Relaxed structures: P63/mmc Al5C3N(0001) on Fm-3m NaI(110)

12 cells of Al5C3N(0001) on 4 of NaI(110), with [11-20] along [001]; the film is strained by +4.5% and −4.0% in the plane and −0.1% along its normal. The learned potential PET-MAD placed the film on the substrate, for up to three pairs of terminations. DFT then relaxed up to 6 Å on each side of the interface, with the rest of the substrate held and the rest of the film rigid, and the same atoms of each slab alone.

The interface (120 Al, 72 C, 32 I, 24 N and 32 Na atoms), relaxed in r2SCAN+rVV10:
280
Lattice="0 6.3809 0 -18.0479 0 0 0 0 51.2" pbc="T T F"
I -15.79 0.002 6.858
I -11.278 0.002 6.858
I -6.766 0.002 6.858
I -2.254 0.002 6.858
Na -15.794 3.196 7.117
Na -11.282 3.196 7.117
Na -6.771 3.196 7.117
Na -2.259 3.196 7.117
Na -18.043 0.003 9.048
Na -13.531 0.003 9.048
Na -9.019 0.003 9.048
Na -4.507 0.003 9.048
I -13.537 3.192 9.179
I -9.025 3.192 9.179
I -4.513 3.192 9.179
I -0.001 3.192 9.179
I -15.792 0 11.4
I -11.28 0 11.4
I -6.768 0 11.4
I -2.256 0 11.4
Na -15.792 3.19 11.4
Na -11.28 3.19 11.4
Na -6.768 3.19 11.4
Na -2.256 3.19 11.4
Na -13.536 0 13.656
Na -9.024 0 13.656
Na -4.512 0 13.656
Na 0 0 13.656
I -13.536 3.19 13.656
I -9.024 3.19 13.656
I -4.512 3.19 13.656
I 0 3.19 13.656
I -15.792 0 15.912
I -11.28 0 15.912
I -6.768 0 15.912
I -2.256 0 15.912
Na -15.792 3.19 15.912
Na -11.28 3.19 15.912
Na -6.768 3.19 15.912
Na -2.256 3.19 15.912
I -13.516 3.208 18.131
I -9.046 3.196 18.134
I -4.49 3.165 18.129
I -0.022 3.176 18.131
Na -13.542 0.018 18.16
Na -9.012 0.006 18.156
Na -18.034 6.366 18.166
Na -4.508 6.355 18.157
Na -15.795 3.21 20.305
Na -6.766 3.153 20.303
I -15.777 0.025 20.448
Na -2.267 3.102 20.43
Na -11.295 3.262 20.428
I -6.753 6.34 20.432
I -11.27 0.065 20.46
I -2.245 6.299 20.469
I -4.629 3.047 22.516
I -17.956 3.179 22.509
I -8.932 3.183 22.508
I -13.657 3.313 22.519
Na -0.015 0.078 22.649
Na -9.03 6.286 22.616
Na -13.457 0.129 22.66
Na -4.455 6.232 22.651
Al -5.477 2.349 25.503
Al -17.539 2.359 25.495
Al -14.498 3.883 25.494
Al -8.516 3.875 25.486
Al -2.487 0.741 25.625
Al -11.513 2.33 25.601
Al -2.489 3.9 25.599
Al -11.51 5.486 25.623
Al -5.527 5.485 25.648
Al -14.555 0.74 25.653
Al -8.498 0.756 25.676
Al -17.522 5.468 25.668
C -12.584 0.715 25.767
C -6.541 0.739 25.788
C -0.522 0.717 25.751
C -15.605 2.33 25.84
C -6.583 3.9 25.845
C -15.567 5.487 25.794
C -9.548 5.512 25.762
C -3.558 5.513 25.774
C -9.589 2.317 25.895
C -3.548 2.318 25.873
C -12.571 3.91 25.878
C -0.568 3.912 25.904
Al -12.532 0.72 27.738
Al -6.488 0.743 27.741
Al -0.477 0.736 27.723
Al -15.514 5.484 27.743
Al -9.503 5.491 27.728
Al -3.507 5.508 27.741
Al -15.552 2.335 27.762
Al -9.528 2.33 27.799
Al -3.51 2.321 27.785
Al -12.535 3.908 27.787
Al -6.531 3.895 27.764
Al -0.506 3.9 27.804
C -14.581 0.718 28.735
C -8.566 0.716 28.745
C -2.553 0.717 28.747
C -17.592 5.513 28.748
C -11.579 5.512 28.75
C -5.559 5.511 28.737
C -17.61 2.31 28.779
C -11.604 2.309 28.781
C -5.581 2.316 28.781
C -14.605 3.911 28.783
C -8.588 3.918 28.781
C -2.581 3.918 28.784
Al -16.68 0.715 29.755
Al -10.667 0.712 29.757
Al -4.649 0.716 29.759
Al -13.651 2.307 29.757
Al -7.63 2.31 29.759
Al -1.622 2.305 29.759
Al -16.652 3.917 29.759
Al -10.645 3.921 29.76
Al -4.626 3.92 29.757
Al -13.67 5.513 29.759
Al -7.655 5.514 29.756
Al -1.641 5.517 29.757
C -16.632 0.721 31.674
C -10.616 0.721 31.674
C -4.6 0.721 31.674
C -13.624 2.316 31.674
C -7.608 2.316 31.674
C -1.592 2.316 31.674
C -16.632 3.911 31.674
C -10.616 3.911 31.674
C -4.6 3.911 31.674
C -13.624 5.506 31.674
C -7.608 5.506 31.674
C -1.592 5.506 31.674
Al -14.693 0.721 31.962
Al -8.677 0.721 31.962
Al -2.661 0.721 31.962
Al -17.701 2.316 31.962
Al -11.685 2.316 31.962
Al -5.669 2.316 31.962
Al -14.693 3.912 31.962
Al -8.677 3.912 31.962
Al -2.661 3.912 31.962
Al -17.701 5.507 31.962
Al -11.685 5.507 31.962
Al -5.669 5.507 31.962
Al -16.64 0.722 33.946
N -14.692 0.723 33.948
Al -10.624 0.722 33.946
N -8.676 0.723 33.948
Al -4.608 0.722 33.946
N -2.66 0.723 33.948
N -17.7 2.318 33.948
Al -13.632 2.317 33.946
N -11.684 2.318 33.948
Al -7.616 2.317 33.946
N -5.668 2.318 33.948
Al -1.6 2.317 33.946
Al -16.64 3.913 33.946
N -14.692 3.913 33.948
Al -10.624 3.913 33.946
N -8.676 3.913 33.948
Al -4.608 3.913 33.946
N -2.66 3.913 33.948
N -17.7 5.509 33.948
Al -13.632 5.508 33.946
N -11.684 5.509 33.948
Al -7.616 5.508 33.946
N -5.668 5.509 33.948
Al -1.6 5.508 33.946
Al -14.694 0.721 35.931
Al -8.678 0.721 35.931
Al -2.662 0.721 35.931
Al -17.702 2.316 35.931
Al -11.686 2.316 35.931
Al -5.67 2.316 35.931
Al -14.694 3.912 35.931
Al -8.678 3.912 35.931
Al -2.662 3.912 35.931
Al -17.702 5.507 35.931
Al -11.686 5.507 35.931
Al -5.67 5.507 35.931
C -16.633 0.721 36.22
C -10.617 0.721 36.22
C -4.601 0.721 36.22
C -13.625 2.316 36.22
C -7.609 2.316 36.22
C -1.593 2.316 36.22
C -16.633 3.911 36.22
C -10.617 3.911 36.22
C -4.601 3.911 36.22
C -13.625 5.506 36.22
C -7.609 5.506 36.22
C -1.593 5.506 36.22
Al -16.68 0.722 38.138
Al -10.664 0.722 38.138
Al -4.648 0.722 38.138
Al -13.672 2.317 38.138
Al -7.656 2.317 38.138
Al -1.64 2.317 38.138
Al -16.68 3.912 38.138
Al -10.664 3.912 38.138
Al -4.648 3.912 38.138
Al -13.672 5.508 38.138
Al -7.656 5.508 38.138
Al -1.64 5.508 38.138
C -14.625 0.722 39.132
C -8.609 0.722 39.132
C -2.593 0.722 39.132
C -17.633 2.317 39.132
C -11.617 2.317 39.132
C -5.601 2.317 39.132
C -14.625 3.912 39.132
C -8.609 3.912 39.132
C -2.593 3.912 39.132
C -17.633 5.507 39.132
C -11.617 5.507 39.132
C -5.601 5.507 39.132
Al -12.554 0.722 40.124
Al -6.538 0.722 40.124
Al -0.522 0.722 40.124
Al -15.562 2.317 40.124
Al -9.546 2.317 40.124
Al -3.53 2.317 40.124
Al -12.554 3.912 40.124
Al -6.538 3.912 40.124
Al -0.522 3.912 40.124
Al -15.562 5.507 40.124
Al -9.546 5.507 40.124
Al -3.53 5.507 40.124
C -12.582 0.718 42.034
C -6.567 0.718 42.034
C -0.551 0.718 42.034
C -15.59 2.313 42.034
C -9.575 2.313 42.034
C -3.559 2.313 42.034
C -12.582 3.909 42.034
C -6.567 3.909 42.034
C -0.551 3.909 42.034
C -15.59 5.504 42.034
C -9.575 5.504 42.034
C -3.559 5.504 42.034
Al -14.519 0.718 42.352
Al -8.503 0.718 42.352
Al -2.487 0.718 42.352
Al -17.527 2.313 42.352
Al -11.511 2.313 42.352
Al -5.495 2.313 42.352
Al -14.519 3.909 42.352
Al -8.503 3.909 42.352
Al -2.487 3.909 42.352
Al -17.527 5.504 42.352
Al -11.511 5.504 42.352
Al -5.495 5.504 42.352
Al -12.566 0.717 44.234
Al -6.55 0.717 44.234
Al -0.534 0.717 44.234
Al -15.574 2.312 44.234
Al -9.558 2.312 44.234
Al -3.542 2.312 44.234
Al -12.566 3.907 44.234
Al -6.55 3.907 44.234
Al -0.534 3.907 44.234
Al -15.574 5.502 44.234
Al -9.558 5.502 44.234
Al -3.542 5.502 44.234
N -14.523 0.715 44.373
N -8.507 0.715 44.373
N -2.491 0.715 44.373
N -17.531 2.311 44.373
N -11.515 2.311 44.373
N -5.499 2.311 44.373
N -14.523 3.906 44.373
N -8.507 3.906 44.373
N -2.491 3.906 44.373
N -17.531 5.501 44.373
N -11.515 5.501 44.373
N -5.499 5.501 44.373

The strained slab of P63/mmc Al5C3N(0001) alone (120 Al, 72 C and 24 N atoms), relaxed in r2SCAN+rVV10:
216
Lattice="0 6.3809 0 -18.0479 0 0 0 0 32" pbc="T T F"
Al -14.519 0.722 6.622
Al -8.503 0.722 6.622
Al -2.487 0.722 6.622
Al -17.527 2.317 6.622
Al -11.511 2.317 6.622
Al -5.495 2.317 6.622
Al -14.519 3.913 6.622
Al -8.503 3.913 6.622
Al -2.487 3.913 6.622
Al -17.527 5.508 6.622
Al -11.511 5.508 6.622
Al -5.495 5.508 6.622
C -12.572 0.722 6.844
C -6.556 0.722 6.844
C -0.541 0.722 6.844
C -15.58 2.317 6.844
C -9.565 2.317 6.844
C -3.549 2.317 6.844
C -12.573 3.913 6.844
C -6.556 3.913 6.844
C -0.541 3.913 6.844
C -15.58 5.508 6.844
C -9.565 5.508 6.844
C -3.548 5.508 6.844
Al -12.527 0.723 8.78
Al -6.511 0.722 8.78
Al -0.495 0.722 8.78
Al -15.535 2.318 8.78
Al -9.52 2.318 8.78
Al -3.503 2.318 8.78
Al -12.527 3.913 8.78
Al -6.512 3.913 8.78
Al -0.495 3.913 8.78
Al -15.535 5.508 8.78
Al -9.519 5.508 8.78
Al -3.503 5.508 8.78
C -14.597 0.723 9.784
C -8.581 0.723 9.784
C -2.565 0.723 9.784
C -17.605 2.318 9.784
C -11.589 2.318 9.784
C -5.573 2.318 9.783
C -14.597 3.913 9.784
C -8.581 3.913 9.784
C -2.565 3.913 9.784
C -17.605 5.508 9.784
C -11.589 5.508 9.784
C -5.573 5.508 9.784
Al -16.669 0.723 10.779
Al -10.653 0.723 10.779
Al -4.637 0.723 10.779
Al -13.661 2.318 10.779
Al -7.645 2.318 10.779
Al -1.629 2.318 10.779
Al -16.669 3.913 10.779
Al -10.653 3.913 10.779
Al -4.637 3.913 10.779
Al -13.661 5.508 10.779
Al -7.645 5.508 10.779
Al -1.629 5.508 10.779
C -16.633 0.724 12.695
C -10.617 0.724 12.695
C -4.601 0.724 12.695
C -13.625 2.319 12.695
C -7.609 2.319 12.695
C -1.593 2.319 12.695
C -16.633 3.914 12.695
C -10.617 3.914 12.695
C -4.601 3.914 12.695
C -13.625 5.509 12.695
C -7.609 5.509 12.695
C -1.593 5.509 12.695
Al -14.694 0.724 12.983
Al -8.678 0.724 12.983
Al -2.662 0.724 12.983
Al -17.702 2.319 12.983
Al -11.686 2.319 12.983
Al -5.67 2.319 12.983
Al -14.694 3.914 12.983
Al -8.678 3.914 12.983
Al -2.662 3.914 12.983
Al -17.702 5.51 12.983
Al -11.686 5.51 12.983
Al -5.67 5.51 12.983
Al -16.641 0.725 14.967
N -14.693 0.726 14.969
Al -10.625 0.725 14.967
N -8.677 0.726 14.969
Al -4.609 0.725 14.967
N -2.661 0.726 14.969
N -17.701 2.321 14.969
Al -13.633 2.321 14.967
N -11.685 2.321 14.969
Al -7.617 2.321 14.967
N -5.669 2.321 14.969
Al -1.601 2.321 14.967
Al -16.641 3.916 14.967
N -14.693 3.916 14.969
Al -10.625 3.916 14.967
N -8.677 3.916 14.969
Al -4.609 3.916 14.967
N -2.661 3.916 14.969
N -17.701 5.512 14.969
Al -13.633 5.511 14.967
N -11.685 5.512 14.969
Al -7.617 5.511 14.967
N -5.669 5.512 14.969
Al -1.601 5.511 14.967
Al -14.695 0.724 16.952
Al -8.679 0.724 16.952
Al -2.663 0.724 16.952
Al -17.703 2.319 16.952
Al -11.687 2.319 16.952
Al -5.671 2.319 16.952
Al -14.695 3.915 16.952
Al -8.679 3.915 16.952
Al -2.663 3.915 16.952
Al -17.703 5.51 16.952
Al -11.687 5.51 16.952
Al -5.671 5.51 16.952
C -16.634 0.724 17.241
C -10.618 0.724 17.241
C -4.602 0.724 17.241
C -13.626 2.319 17.241
C -7.61 2.319 17.241
C -1.594 2.319 17.241
C -16.634 3.914 17.241
C -10.618 3.914 17.241
C -4.602 3.914 17.241
C -13.626 5.51 17.241
C -7.61 5.51 17.241
C -1.594 5.51 17.241
Al -16.681 0.725 19.159
Al -10.665 0.725 19.159
Al -4.649 0.725 19.159
Al -13.673 2.32 19.159
Al -7.657 2.32 19.159
Al -1.641 2.32 19.159
Al -16.681 3.915 19.159
Al -10.665 3.915 19.159
Al -4.649 3.915 19.159
Al -13.673 5.511 19.159
Al -7.657 5.511 19.159
Al -1.641 5.511 19.159
C -14.626 0.725 20.153
C -8.61 0.725 20.153
C -2.594 0.725 20.153
C -17.634 2.32 20.153
C -11.618 2.32 20.153
C -5.602 2.32 20.153
C -14.626 3.915 20.153
C -8.61 3.915 20.153
C -2.594 3.915 20.153
C -17.634 5.51 20.153
C -11.618 5.51 20.153
C -5.602 5.51 20.153
Al -12.555 0.725 21.145
Al -6.539 0.725 21.145
Al -0.523 0.725 21.145
Al -15.563 2.32 21.145
Al -9.547 2.32 21.145
Al -3.531 2.32 21.145
Al -12.555 3.915 21.145
Al -6.539 3.915 21.145
Al -0.523 3.915 21.145
Al -15.563 5.51 21.145
Al -9.547 5.51 21.145
Al -3.531 5.51 21.145
C -12.584 0.721 23.055
C -6.568 0.721 23.055
C -0.552 0.721 23.055
C -15.592 2.317 23.055
C -9.576 2.317 23.055
C -3.56 2.317 23.055
C -12.584 3.912 23.055
C -6.568 3.912 23.055
C -0.552 3.912 23.055
C -15.592 5.507 23.055
C -9.576 5.507 23.055
C -3.56 5.507 23.055
Al -14.52 0.721 23.373
Al -8.504 0.721 23.373
Al -2.488 0.721 23.373
Al -17.528 2.317 23.373
Al -11.512 2.317 23.373
Al -5.496 2.317 23.373
Al -14.52 3.912 23.373
Al -8.504 3.912 23.373
Al -2.488 3.912 23.373
Al -17.528 5.507 23.373
Al -11.512 5.507 23.373
Al -5.496 5.507 23.373
Al -12.567 0.72 25.256
Al -6.551 0.72 25.256
Al -0.535 0.72 25.256
Al -15.575 2.315 25.256
Al -9.559 2.315 25.256
Al -3.543 2.315 25.256
Al -12.567 3.91 25.256
Al -6.551 3.91 25.256
Al -0.535 3.91 25.256
Al -15.575 5.505 25.256
Al -9.559 5.505 25.256
Al -3.543 5.505 25.256
N -14.524 0.718 25.395
N -8.508 0.718 25.395
N -2.492 0.718 25.395
N -17.532 2.313 25.395
N -11.516 2.313 25.395
N -5.5 2.313 25.395
N -14.524 3.909 25.395
N -8.508 3.909 25.395
N -2.492 3.909 25.395
N -17.532 5.504 25.395
N -11.516 5.504 25.395
N -5.5 5.504 25.395

The interface (120 Al, 72 C, 32 I, 24 N and 32 Na atoms), relaxed in r2SCAN+rVV10:
280
Lattice="0 6.3809 0 -18.0479 0 0 0 0 51.2" pbc="T T F"
I -15.79 0.002 6.817
I -11.278 0.002 6.817
I -6.766 0.002 6.817
I -2.254 0.002 6.817
Na -15.794 3.196 7.077
Na -11.282 3.196 7.077
Na -6.771 3.196 7.077
Na -2.259 3.196 7.077
Na -18.043 0.003 9.008
Na -13.531 0.003 9.008
Na -9.019 0.003 9.008
Na -4.507 0.003 9.008
I -13.537 3.192 9.139
I -9.025 3.192 9.139
I -4.513 3.192 9.139
I -0.001 3.192 9.139
I -15.792 0 11.36
I -11.28 0 11.36
I -6.768 0 11.36
I -2.256 0 11.36
Na -15.792 3.19 11.36
Na -11.28 3.19 11.36
Na -6.768 3.19 11.36
Na -2.256 3.19 11.36
Na -13.536 0 13.616
Na -9.024 0 13.616
Na -4.512 0 13.616
Na 0 0 13.616
I -13.536 3.19 13.616
I -9.024 3.19 13.616
I -4.512 3.19 13.616
I 0 3.19 13.616
I -15.792 0 15.872
I -11.28 0 15.872
I -6.768 0 15.872
I -2.256 0 15.872
Na -15.792 3.19 15.872
Na -11.28 3.19 15.872
Na -6.768 3.19 15.872
Na -2.256 3.19 15.872
Na -13.549 0.005 18.102
Na -9.001 0.004 18.102
Na -4.497 0.003 18.148
Na -0.029 0.005 18.135
I -18.028 3.195 18.094
I -13.567 3.196 18.124
I -9.015 3.194 18.061
I -4.53 3.193 18.053
I -11.275 0.01 20.324
Na -11.248 3.2 20.296
Na -2.294 3.197 20.279
I -15.806 0.013 20.42
I -6.775 0.004 20.392
I -2.247 0.007 20.416
Na -15.841 3.203 20.449
Na -6.773 3.194 20.374
I -4.467 3.197 22.417
Na -13.505 0.011 22.465
Na -9.041 0.006 22.535
I -13.433 3.208 22.523
I -9.083 3.197 22.454
I -0.172 3.207 22.497
Na -4.57 0.017 22.632
Na -17.977 0.019 22.667
N -5.124 0.062 25.549
N -17.188 0.063 25.55
N -11.15 0.063 25.575
N -14.172 1.64 25.615
N -8.148 1.644 25.622
N -2.137 1.659 25.608
Al -13.127 3.253 25.556
N -11.175 3.254 25.626
Al -1.067 3.252 25.618
N -2.136 4.849 25.606
N -14.171 4.868 25.608
N -8.149 4.864 25.617
Al -10.108 1.675 25.745
N -17.159 3.254 25.66
Al -7.107 3.253 25.736
N -5.169 3.255 25.682
Al -13.108 0.064 25.821
Al -7.089 0.064 25.789
Al -1.102 0.064 25.807
Al -16.121 1.663 25.766
Al -4.091 1.683 25.75
Al -16.121 4.844 25.768
Al -10.11 4.833 25.752
Al -4.09 4.825 25.76
Al -17.172 0.063 27.642
Al -11.145 0.064 27.635
Al -5.123 0.064 27.637
Al -14.157 1.68 27.624
Al -8.154 1.659 27.636
Al -2.127 1.683 27.623
Al -17.187 3.254 27.631
Al -11.195 3.253 27.613
Al -5.159 3.253 27.647
Al -14.155 4.827 27.623
Al -8.154 4.848 27.636
Al -2.125 4.824 27.624
C -13.091 0.063 27.929
C -7.067 0.063 27.934
C -1.068 0.063 27.926
C -16.105 1.654 27.935
C -10.095 1.665 27.932
C -4.069 1.661 27.938
C -10.095 4.843 27.931
C -4.068 4.847 27.938
C -16.103 4.853 27.934
C -13.105 3.253 27.968
C -7.098 3.254 27.952
C -1.061 3.253 27.961
Al -13.136 0.064 29.847
Al -1.107 0.064 29.847
Al -10.134 1.664 29.849
Al -10.134 4.845 29.848
Al -7.111 0.064 29.854
Al -16.139 1.659 29.851
Al -4.104 1.659 29.854
Al -13.137 3.254 29.865
Al -7.127 3.254 29.859
Al -1.099 3.254 29.863
Al -16.138 4.849 29.851
Al -4.104 4.849 29.854
C -17.069 0.064 30.853
C -11.053 0.064 30.853
C -5.037 0.064 30.853
C -14.061 1.659 30.853
C -8.045 1.659 30.853
C -2.029 1.659 30.853
C -17.069 3.254 30.853
C -11.053 3.254 30.853
C -5.037 3.254 30.853
C -14.061 4.849 30.853
C -8.045 4.849 30.853
C -2.029 4.849 30.853
Al -15.015 0.064 31.846
Al -8.999 0.064 31.846
Al -2.983 0.064 31.846
Al -18.023 1.659 31.846
Al -12.007 1.659 31.846
Al -5.991 1.659 31.846
Al -15.015 3.254 31.846
Al -8.999 3.254 31.846
Al -2.983 3.254 31.846
Al -18.023 4.849 31.846
Al -12.007 4.849 31.846
Al -5.991 4.849 31.846
C -15.062 0.065 33.764
C -9.046 0.065 33.764
C -3.03 0.065 33.764
C -12.054 1.661 33.764
C -6.038 1.661 33.764
C -0.022 1.661 33.764
C -15.062 3.256 33.764
C -9.046 3.256 33.764
C -3.03 3.256 33.764
C -12.054 4.851 33.764
C -6.038 4.851 33.764
C -0.022 4.851 33.764
Al -17.001 0.065 34.052
Al -10.985 0.065 34.052
Al -4.969 0.065 34.052
Al -13.993 1.66 34.052
Al -7.977 1.66 34.052
Al -1.961 1.66 34.052
Al -17.001 3.256 34.052
Al -10.985 3.256 34.052
Al -4.969 3.256 34.052
Al -13.993 4.851 34.052
Al -7.977 4.851 34.052
Al -1.961 4.851 34.052
N -17.002 0.063 36.036
Al -15.054 0.063 36.037
N -10.986 0.063 36.036
Al -9.038 0.063 36.037
N -4.97 0.063 36.036
Al -3.022 0.063 36.037
N -13.994 1.658 36.036
Al -12.046 1.659 36.037
N -7.978 1.658 36.036
Al -6.03 1.659 36.037
N -1.962 1.658 36.036
Al -0.014 1.659 36.037
N -17.002 3.253 36.036
Al -15.054 3.254 36.037
N -10.986 3.253 36.036
Al -9.038 3.254 36.037
N -4.97 3.253 36.036
Al -3.022 3.254 36.037
N -13.994 4.848 36.036
Al -12.046 4.849 36.037
N -7.978 4.848 36.036
Al -6.03 4.849 36.037
N -1.962 4.848 36.036
Al -0.014 4.849 36.037
Al -17 0.064 38.021
Al -10.984 0.064 38.021
Al -4.968 0.064 38.021
Al -13.992 1.659 38.021
Al -7.976 1.659 38.021
Al -1.96 1.659 38.021
Al -17 3.255 38.021
Al -10.984 3.255 38.021
Al -4.968 3.255 38.021
Al -13.992 4.85 38.021
Al -7.976 4.85 38.021
Al -1.96 4.85 38.021
C -15.062 0.064 38.311
C -9.046 0.064 38.311
C -3.03 0.064 38.311
C -12.054 1.659 38.311
C -6.038 1.659 38.311
C -0.022 1.659 38.311
C -15.062 3.255 38.311
C -9.046 3.255 38.311
C -3.03 3.255 38.311
C -12.054 4.85 38.311
C -6.038 4.85 38.311
C -0.022 4.85 38.311
Al -15.032 0.059 40.225
Al -9.017 0.059 40.225
Al -3.001 0.059 40.225
Al -18.04 1.655 40.225
Al -12.025 1.655 40.225
Al -6.009 1.655 40.225
Al -15.032 3.25 40.225
Al -9.017 3.25 40.225
Al -3.001 3.25 40.225
Al -18.04 4.845 40.225
Al -12.025 4.845 40.225
Al -6.009 4.845 40.225
C -17.099 0.06 41.212
C -11.084 0.06 41.212
C -5.067 0.06 41.212
C -14.091 1.656 41.212
C -8.075 1.656 41.212
C -2.06 1.656 41.212
C -17.099 3.251 41.212
C -11.084 3.251 41.212
C -5.067 3.251 41.212
C -14.091 4.846 41.212
C -8.075 4.846 41.212
C -2.06 4.846 41.212
Al -13.145 0.061 42.219
Al -7.129 0.061 42.219
Al -1.113 0.061 42.219
Al -16.153 1.656 42.219
Al -10.137 1.656 42.219
Al -4.121 1.656 42.219
Al -13.145 3.252 42.219
Al -7.129 3.252 42.219
Al -1.113 3.252 42.219
Al -16.153 4.847 42.219
Al -10.137 4.847 42.219
Al -4.121 4.847 42.219
C -13.11 0.059 44.163
C -7.094 0.059 44.163
C -1.078 0.059 44.163
C -16.118 1.654 44.163
C -10.102 1.654 44.163
C -4.086 1.654 44.163
C -13.11 3.249 44.163
C -7.094 3.249 44.163
C -1.078 3.249 44.163
C -16.118 4.844 44.163
C -10.102 4.844 44.163
C -4.086 4.844 44.163
Al -17.183 0.06 44.399
Al -11.167 0.06 44.399
Al -5.151 0.06 44.399
Al -14.175 1.655 44.399
Al -8.159 1.655 44.399
Al -2.143 1.655 44.399
Al -17.183 3.251 44.399
Al -11.167 3.251 44.399
Al -5.151 3.251 44.399
Al -14.175 4.846 44.399
Al -8.159 4.846 44.399
Al -2.143 4.846 44.399

The strained slab of P63/mmc Al5C3N(0001) alone (120 Al, 72 C and 24 N atoms), relaxed in r2SCAN+rVV10:
216
Lattice="0 6.3809 0 -18.0479 0 0 0 0 32" pbc="T T F"
N -17.181 0.065 6.611
N -11.165 0.065 6.611
N -5.149 0.065 6.611
N -14.172 1.661 6.611
N -8.156 1.661 6.611
N -2.14 1.661 6.611
N -17.18 3.256 6.611
N -11.164 3.256 6.611
N -5.148 3.256 6.611
N -14.172 4.851 6.611
N -8.157 4.851 6.611
N -2.141 4.851 6.611
Al -13.12 0.065 6.748
Al -7.104 0.065 6.748
Al -1.088 0.065 6.748
Al -16.127 1.66 6.748
Al -10.111 1.66 6.748
Al -4.095 1.66 6.748
Al -13.119 3.256 6.748
Al -7.103 3.256 6.748
Al -1.087 3.256 6.748
Al -16.127 4.851 6.748
Al -10.111 4.851 6.748
Al -4.095 4.851 6.748
Al -17.179 0.065 8.627
Al -11.163 0.065 8.627
Al -5.147 0.066 8.627
Al -14.171 1.661 8.627
Al -8.155 1.661 8.627
Al -2.139 1.661 8.627
Al -17.179 3.256 8.627
Al -11.163 3.256 8.627
Al -5.147 3.256 8.627
Al -14.171 4.851 8.627
Al -8.155 4.851 8.627
Al -2.139 4.851 8.627
C -13.102 0.066 8.936
C -7.086 0.066 8.936
C -1.07 0.066 8.936
C -16.11 1.661 8.936
C -10.094 1.661 8.936
C -4.078 1.661 8.936
C -13.102 3.256 8.936
C -7.086 3.256 8.936
C -1.07 3.256 8.936
C -16.11 4.851 8.936
C -10.094 4.851 8.936
C -4.078 4.851 8.936
Al -13.141 0.066 10.849
Al -7.125 0.066 10.849
Al -1.109 0.066 10.849
Al -16.149 1.661 10.849
Al -10.133 1.661 10.849
Al -4.117 1.661 10.849
Al -13.141 3.257 10.849
Al -7.125 3.257 10.849
Al -1.109 3.257 10.849
Al -16.149 4.852 10.849
Al -10.133 4.852 10.849
Al -4.117 4.852 10.849
C -17.076 0.067 11.848
C -11.06 0.067 11.848
C -5.044 0.067 11.848
C -14.068 1.662 11.848
C -8.052 1.662 11.848
C -2.036 1.662 11.848
C -17.076 3.257 11.848
C -11.06 3.257 11.848
C -5.044 3.257 11.848
C -14.068 4.852 11.848
C -8.052 4.852 11.848
C -2.036 4.852 11.848
Al -15.022 0.067 12.841
Al -9.006 0.067 12.841
Al -2.99 0.067 12.841
Al -18.03 1.662 12.841
Al -12.014 1.662 12.841
Al -5.998 1.662 12.841
Al -15.022 3.257 12.841
Al -9.006 3.257 12.841
Al -2.99 3.257 12.841
Al -18.03 4.852 12.841
Al -12.014 4.852 12.841
Al -5.998 4.852 12.841
C -15.069 0.068 14.759
C -9.053 0.068 14.759
C -3.037 0.068 14.759
C -12.061 1.663 14.759
C -6.045 1.663 14.759
C -0.029 1.663 14.759
C -15.069 3.259 14.759
C -9.053 3.259 14.759
C -3.037 3.259 14.759
C -12.061 4.854 14.759
C -6.045 4.854 14.759
C -0.029 4.854 14.759
Al -17.008 0.068 15.047
Al -10.992 0.068 15.047
Al -4.976 0.068 15.047
Al -14 1.663 15.047
Al -7.984 1.663 15.047
Al -1.968 1.663 15.047
Al -17.008 3.258 15.047
Al -10.992 3.258 15.047
Al -4.976 3.258 15.047
Al -14 4.854 15.047
Al -7.984 4.854 15.047
Al -1.968 4.854 15.047
N -17.009 0.066 17.031
Al -15.061 0.066 17.032
N -10.993 0.066 17.031
Al -9.045 0.066 17.032
N -4.977 0.066 17.031
Al -3.03 0.066 17.032
N -14.001 1.661 17.031
Al -12.053 1.661 17.032
N -7.985 1.661 17.031
Al -6.037 1.661 17.032
N -1.969 1.661 17.031
Al -0.021 1.661 17.032
N -17.009 3.256 17.031
Al -15.061 3.257 17.032
N -10.993 3.256 17.031
Al -9.045 3.257 17.032
N -4.977 3.256 17.031
Al -3.03 3.257 17.032
N -14.001 4.851 17.031
Al -12.053 4.852 17.032
N -7.985 4.851 17.031
Al -6.037 4.852 17.032
N -1.969 4.851 17.031
Al -0.021 4.852 17.032
Al -17.008 0.067 19.016
Al -10.992 0.067 19.016
Al -4.976 0.067 19.016
Al -14 1.662 19.016
Al -7.984 1.662 19.016
Al -1.968 1.662 19.016
Al -17.008 3.257 19.016
Al -10.992 3.257 19.016
Al -4.976 3.257 19.016
Al -14 4.853 19.016
Al -7.984 4.853 19.016
Al -1.968 4.853 19.016
C -15.069 0.067 19.306
C -9.053 0.067 19.306
C -3.037 0.067 19.306
C -12.061 1.662 19.306
C -6.045 1.662 19.306
C -0.029 1.662 19.306
C -15.069 3.257 19.306
C -9.053 3.257 19.306
C -3.037 3.257 19.306
C -12.061 4.853 19.306
C -6.045 4.853 19.306
C -0.029 4.853 19.306
Al -15.04 0.062 21.221
Al -9.024 0.062 21.221
Al -3.008 0.062 21.221
Al -12.032 1.657 21.221
Al -6.016 1.657 21.221
Al 0 1.657 21.221
Al -15.04 3.253 21.221
Al -9.024 3.253 21.221
Al -3.008 3.253 21.221
Al -12.032 4.848 21.221
Al -6.016 4.848 21.221
Al 0 4.848 21.221
C -17.107 0.063 22.207
C -11.091 0.063 22.207
C -5.075 0.063 22.207
C -14.099 1.659 22.207
C -8.083 1.659 22.207
C -2.067 1.659 22.207
C -17.107 3.254 22.207
C -11.091 3.254 22.207
C -5.075 3.254 22.207
C -14.099 4.849 22.207
C -8.083 4.849 22.207
C -2.067 4.849 22.207
Al -13.152 0.064 23.214
Al -7.136 0.064 23.214
Al -1.12 0.064 23.214
Al -16.16 1.659 23.214
Al -10.144 1.659 23.214
Al -4.128 1.659 23.214
Al -13.152 3.254 23.214
Al -7.136 3.254 23.214
Al -1.12 3.254 23.214
Al -16.16 4.849 23.214
Al -10.144 4.849 23.214
Al -4.128 4.849 23.214
C -13.118 0.061 25.158
C -7.102 0.061 25.158
C -1.086 0.061 25.158
C -16.126 1.657 25.158
C -10.11 1.657 25.158
C -4.094 1.657 25.158
C -13.118 3.252 25.158
C -7.102 3.252 25.158
C -1.086 3.252 25.158
C -16.126 4.847 25.158
C -10.11 4.847 25.158
C -4.094 4.847 25.158
Al -17.191 0.063 25.394
Al -11.175 0.063 25.394
Al -5.159 0.063 25.394
Al -14.183 1.658 25.394
Al -8.167 1.658 25.394
Al -2.151 1.658 25.394
Al -17.191 3.253 25.394
Al -11.175 3.253 25.394
Al -5.159 3.253 25.394
Al -14.183 4.849 25.394
Al -8.167 4.849 25.394
Al -2.151 4.849 25.394
